Relaxed structures: F-43m CdTe(110) on Fm-3m NaF(100)

2 cells of CdTe(110) on 6 of NaF(100), with [001] along [011]; the film is strained by +4.5% and −1.5% in the plane and −0.6% along its normal. The learned potential PET-MAD placed the film on the substrate, for up to three pairs of terminations. DFT then relaxed up to 6 Å on each side of the interface, with the rest of the substrate held and the rest of the film rigid, and the same atoms of each slab alone.

The interface (20 Cd, 48 F, 48 Na and 20 Te atoms), relaxed in r2SCAN+rVV10:
136
Lattice="6.4288 0 0 0 9.6432 0 0 0 53.76" pbc="T T F"
Na 1.608 1.605 6.992
Na 4.822 1.605 6.992
F 0.002 3.213 6.956
F 3.216 3.213 6.956
Na 1.608 4.819 6.992
Na 4.822 4.819 6.992
F 0.002 6.427 6.956
F 3.216 6.427 6.956
Na 1.608 8.033 6.992
Na 4.822 8.033 6.992
F 0.002 9.641 6.956
F 3.216 9.641 6.956
Na 0.006 0.003 9.266
Na 3.22 0.003 9.266
F 1.615 1.611 9.272
F 4.829 1.611 9.272
Na 0.006 3.217 9.266
Na 3.22 3.217 9.266
F 1.615 4.825 9.272
F 4.829 4.825 9.272
Na 0.006 6.432 9.266
Na 3.22 6.432 9.266
F 1.615 8.04 9.272
F 4.829 8.04 9.272
F 0 0 11.56
F 3.214 0 11.56
Na 1.607 1.607 11.56
Na 4.822 1.607 11.56
F 0 3.214 11.56
F 3.214 3.214 11.56
Na 1.607 4.822 11.56
Na 4.822 4.822 11.56
F 0 6.429 11.56
F 3.214 6.429 11.56
Na 1.607 8.036 11.56
Na 4.822 8.036 11.56
Na 0 0 13.833
Na 3.214 0 13.833
F 1.607 1.607 13.833
F 4.822 1.607 13.833
Na 0 3.214 13.833
Na 3.214 3.214 13.833
F 1.607 4.822 13.833
F 4.822 4.822 13.833
Na 0 6.429 13.833
Na 3.214 6.429 13.833
F 1.607 8.036 13.833
F 4.822 8.036 13.833
F 0 0 16.106
F 3.214 0 16.106
Na 1.607 1.607 16.106
Na 4.822 1.607 16.106
F 0 3.214 16.106
F 3.214 3.214 16.106
Na 1.607 4.822 16.106
Na 4.822 4.822 16.106
F 0 6.429 16.106
F 3.214 6.429 16.106
Na 1.607 8.036 16.106
Na 4.822 8.036 16.106
Na 3.22 0.004 18.386
Na 6.427 0.004 18.395
F 1.609 1.62 18.393
F 4.824 1.621 18.398
Na 0.003 3.218 18.397
Na 3.216 3.217 18.402
F 1.611 4.825 18.415
F 4.822 4.825 18.384
Na 0.003 6.432 18.396
Na 3.215 6.434 18.401
F 1.609 8.031 18.392
F 4.824 8.03 18.397
F 3.225 0.008 20.642
Na 4.818 4.829 20.616
F 6.428 0.008 20.666
Na 1.616 1.618 20.666
Na 4.822 1.609 20.698
F 3.246 3.253 20.736
F 6.406 3.255 20.714
Na 1.619 4.829 20.716
F 3.246 6.405 20.732
F 6.406 6.403 20.713
Na 1.616 8.04 20.663
Na 4.822 8.05 20.695
Na 3.216 0.01 22.936
F 1.634 1.594 22.873
F 1.635 8.068 22.866
Na 0.024 0.009 22.99
F 4.814 1.624 22.963
Na 0.035 3.183 22.998
F 1.606 4.833 22.977
Na 0.035 6.483 22.998
F 4.813 8.04 22.956
Na 3.18 3.19 23.109
Na 3.181 6.476 23.1
F 4.808 4.843 23.742
Te 0.314 2.418 26.007
Te 0.301 7.337 26
Cd 5.344 4.872 26.055
Cd 5.455 0.059 26.714
Te 3.469 4.884 28.24
Cd 1.838 2.569 28.344
Cd 1.828 7.195 28.335
Te 3.274 0.058 28.411
Cd 5.042 0.061 30.628
Te 0.16 2.472 30.627
Cd 5.042 4.883 30.628
Te 0.16 7.293 30.627
Te 3.374 0.061 32.92
Cd 1.828 2.472 32.922
Te 3.374 4.883 32.92
Cd 1.828 7.294 32.922
Cd 5.042 0.061 35.215
Te 0.16 2.472 35.213
Cd 5.042 4.883 35.215
Te 0.16 7.293 35.213
Te 3.374 0.061 37.507
Cd 1.828 2.472 37.508
Te 3.374 4.883 37.507
Cd 1.828 7.294 37.508
Cd 5.042 0.061 39.801
Te 0.16 2.472 39.8
Cd 5.042 4.883 39.801
Te 0.16 7.293 39.8
Te 3.374 0.061 42.093
Cd 1.828 2.472 42.094
Te 3.374 4.883 42.093
Cd 1.828 7.294 42.094
Te 0.122 2.484 44.347
Te 0.122 7.306 44.347
Cd 5.007 0.075 44.443
Cd 5.007 4.897 44.443
Cd 2.307 2.49 46.078
Cd 2.307 7.312 46.078
Te 3.528 0.079 46.833
Te 3.528 4.901 46.833

The strained slab of F-43m CdTe(110) alone (20 Cd and 20 Te atoms), relaxed in r2SCAN+rVV10:
40
Lattice="6.4288 0 0 0 9.6432 0 0 0 34.56" pbc="T T F"
Te 0.334 2.489 6.804
Te 0.335 7.311 6.805
Cd 5.546 0.079 7.565
Cd 5.547 4.902 7.565
Cd 1.809 2.487 9.197
Cd 1.809 7.309 9.197
Te 3.355 0.076 9.292
Te 3.355 4.896 9.292
Cd 5.063 0.062 11.551
Te 0.18 2.473 11.55
Cd 5.063 4.884 11.551
Te 0.18 7.295 11.55
Te 3.394 0.062 13.843
Cd 1.848 2.473 13.844
Te 3.394 4.884 13.843
Cd 1.848 7.295 13.844
Cd 5.063 0.062 16.138
Te 0.18 2.473 16.136
Cd 5.063 4.884 16.138
Te 0.18 7.295 16.136
Te 3.394 0.062 18.429
Cd 1.848 2.473 18.431
Te 3.394 4.884 18.429
Cd 1.848 7.295 18.431
Cd 5.063 0.062 20.724
Te 0.18 2.473 20.723
Cd 5.063 4.884 20.724
Te 0.18 7.295 20.723
Te 3.394 0.062 23.016
Cd 1.848 2.473 23.017
Te 3.394 4.884 23.016
Cd 1.848 7.295 23.017
Te 0.142 2.485 25.27
Te 0.142 7.307 25.27
Cd 5.027 0.076 25.366
Cd 5.027 4.898 25.366
Cd 2.327 2.492 27.001
Cd 2.327 7.313 27.001
Te 3.548 0.08 27.756
Te 3.548 4.902 27.756
